Relaxed structures: Fm-3m CaF2(110) on F-43m ZnSe(110)

1 cell of CaF2(110) on 1 of ZnSe(110), with [1-10] along [1-10]; the film is strained by +4.0% and +4.0% in the plane and −3.5% along its normal. The learned potential PET-MAD placed the film on the substrate, for up to three pairs of terminations. DFT then relaxed up to 6 Å on each side of the interface, with the rest of the substrate held and the rest of the film rigid, and the same atoms of each slab alone.

The strained slab of Fm-3m CaF2(110) alone (10 Ca and 20 F atoms), relaxed in r2SCAN+rVV10:
30
Lattice="3.9914 0 0 0 5.6447 0 0 0 30.24" pbc="T T F"
F 0.025 2.221 6.796
F 0.025 4.812 6.797
Ca 2.02 3.516 6.959
Ca 0.024 0.694 8.551
F 2.02 2.073 8.663
F 2.021 4.96 8.664
F 0.024 2.128 10.484
Ca 2.019 3.516 10.523
F 0.024 4.904 10.484
Ca 0.023 0.693 12.344
F 2.02 2.079 12.344
F 2.02 4.953 12.343
F 0.024 2.13 14.194
Ca 2.019 3.516 14.195
F 0.024 4.902 14.195
Ca 0.023 0.693 16.046
F 2.02 2.079 16.046
F 2.02 4.953 16.045
F 0.024 2.13 17.896
Ca 2.019 3.516 17.896
F 0.024 4.902 17.897
Ca 0.024 0.694 19.715
F 2.022 2.083 19.758
F 2.022 4.95 19.758
F 0.024 2.139 21.574
F 0.023 4.895 21.576
Ca 2.018 3.516 21.696
Ca 0.026 0.694 23.28
F 2.023 1.989 23.458
F 2.023 5.045 23.464
